Relaxed structures: Fm-3m TaC(100) on P63/mmc Ti2AlC(0001)

5 cells of TaC(100) on 6 of Ti2AlC(0001), with [011] along [11-20]; the film is strained by +0.7% and −3.1% in the plane and +0.5% along its normal. The learned potential PET-MAD placed the film on the substrate, for up to three pairs of terminations. DFT then relaxed up to 6 Å on each side of the interface, with the rest of the substrate held and the rest of the film rigid, and the same atoms of each slab alone.

The interface (12 Al, 42 C, 30 Ta and 24 Ti atoms), relaxed in r2SCAN+rVV10:
108
Lattice="3.052 0 0 0 15.8587 0 0 0 38.4" pbc="T T F"
Al 0.006 1.76 6.752
Al 1.532 4.403 6.752
Al 0.006 7.046 6.752
Al 1.532 9.689 6.752
Al 0.006 12.332 6.752
Al 1.532 14.976 6.752
Ti 1.527 0.881 8.985
Ti 0.001 3.524 8.985
Ti 1.527 6.167 8.985
Ti 0.001 8.81 8.985
Ti 1.527 11.453 8.985
Ti 0.001 14.096 8.985
C 0.001 -0.001 10.149
C 1.527 2.642 10.149
C 0.001 5.285 10.149
C 1.527 7.929 10.149
C 0.001 10.572 10.149
C 1.527 13.215 10.149
Ti 0.001 1.762 11.295
Ti 1.527 4.405 11.295
Ti 0.001 7.048 11.295
Ti 1.527 9.691 11.295
Ti 0.001 12.334 11.295
Ti 1.527 14.977 11.295
Al 1.526 0.881 13.544
Al 0 3.524 13.544
Al 1.526 6.167 13.544
Al 0 8.81 13.544
Al 1.526 11.453 13.544
Al 0 14.097 13.544
Ti 0 1.747 15.717
Ti 1.526 4.406 15.689
Ti 0 7.067 15.838
Ti 1.526 9.674 15.905
Ti 0 12.354 15.913
Ti 1.526 14.995 15.881
C 1.526 2.679 16.781
C 0 5.248 16.794
C 0 0.064 16.971
C 0 10.547 17.04
C 1.526 7.849 17.053
C 1.526 13.248 17.074
Ti 0 3.519 18
Ti 1.525 1.134 18.085
Ti 1.526 5.897 18.074
Ti 1.526 11.431 18.208
Ti 0 14.219 18.241
Ti 0 8.721 18.254
C 0 1.916 19.677
C 0 5.143 19.801
C 0 11.469 20.087
Ta 1.526 3.519 20.408
C 3.051 8.334 20.44
C 0 14.589 20.448
Ta 1.527 0.279 20.601
Ta 1.525 6.777 20.597
Ta 1.526 9.886 20.637
Ta 1.526 13.038 20.642
C 1.525 3.527 22.606
C 1.526 0.362 22.703
Ta 3.051 1.964 22.703
Ta 0 5.085 22.68
C 1.525 6.692 22.694
Ta 3.051 8.298 22.738
C 1.525 9.872 22.745
Ta 3.051 11.455 22.737
C 1.526 13.045 22.739
Ta 0 14.628 22.743
Ta 1.526 0.354 24.899
C 3.051 1.946 24.901
Ta 1.525 3.532 24.856
C 3.051 5.112 24.894
Ta 1.525 6.7 24.895
Ta 1.525 9.858 24.924
C 3.051 11.456 24.94
Ta 1.526 13.055 24.923
C 3.051 8.281 24.956
C 3.051 14.633 24.958
C 1.525 0.356 27.155
Ta 3.051 1.942 27.155
C 1.525 3.528 27.155
Ta 3.051 5.114 27.155
C 1.525 6.7 27.155
Ta 3.051 8.286 27.155
C 1.525 9.872 27.155
Ta 3.051 11.457 27.155
C 1.525 13.043 27.155
Ta 3.051 14.629 27.155
Ta 1.526 0.357 29.332
Ta 1.526 3.528 29.332
Ta 1.526 6.7 29.332
Ta 1.526 9.872 29.332
Ta 1.526 13.044 29.332
C 0 1.943 29.411
C 0 5.115 29.411
C 0 8.287 29.411
C 0 11.459 29.411
C 0 14.63 29.411
Ta 0.004 1.946 31.477
Ta 0.004 5.118 31.477
Ta 0.004 8.289 31.477
Ta 0.004 11.461 31.477
Ta 0.004 14.633 31.477
C 1.53 0.359 31.71
C 1.53 3.53 31.71
C 1.53 6.702 31.71
C 1.53 9.874 31.71
C 1.53 13.046 31.71

The strained slab of Fm-3m TaC(100) alone (30 C and 30 Ta atoms), relaxed in r2SCAN+rVV10:
60
Lattice="3.052 0 0 0 15.8587 0 0 0 25.6" pbc="T T F"
C 3.051 1.935 7.137
C 3.051 5.107 7.137
C 3.051 8.278 7.137
C 3.051 11.45 7.137
C 3.051 14.622 7.137
Ta 1.525 0.349 7.353
Ta 1.525 3.521 7.353
Ta 1.525 6.692 7.353
Ta 1.525 9.864 7.353
Ta 1.525 13.036 7.353
C 1.525 0.349 9.426
C 1.525 3.521 9.426
C 1.525 6.692 9.426
C 1.525 9.864 9.427
C 1.525 13.036 9.427
Ta 3.051 1.935 9.496
Ta 3.05 5.107 9.496
Ta 3.051 8.278 9.496
Ta 3.051 11.45 9.496
Ta 3.051 14.622 9.496
Ta 1.524 0.352 11.637
Ta 1.524 3.524 11.637
Ta 1.524 6.695 11.637
Ta 1.524 9.867 11.638
Ta 1.524 13.039 11.638
C 3.05 1.938 11.709
C 3.05 5.109 11.709
C 3.05 8.281 11.709
C 3.05 11.453 11.709
C 3.05 14.625 11.709
C 1.525 0.35 13.916
Ta 3.051 1.935 13.916
C 1.525 3.521 13.916
Ta 3.051 5.107 13.916
C 1.525 6.693 13.916
Ta 3.051 8.279 13.916
C 1.525 9.865 13.916
Ta 3.051 11.451 13.916
C 1.525 13.036 13.916
Ta 3.051 14.622 13.916
Ta 1.525 0.35 16.093
Ta 1.525 3.522 16.093
Ta 1.525 6.693 16.093
Ta 1.525 9.865 16.093
Ta 1.525 13.037 16.093
C 0 1.937 16.172
C 0 5.108 16.172
C 0 8.28 16.172
C 0 11.452 16.172
C 0 14.623 16.172
Ta 0.004 1.939 18.237
Ta 0.004 5.111 18.237
Ta 0.004 8.282 18.237
Ta 0.004 11.454 18.237
Ta 0.004 14.626 18.237
C 1.53 0.352 18.47
C 1.53 3.524 18.47
C 1.53 6.695 18.47
C 1.53 9.867 18.47
C 1.53 13.039 18.47
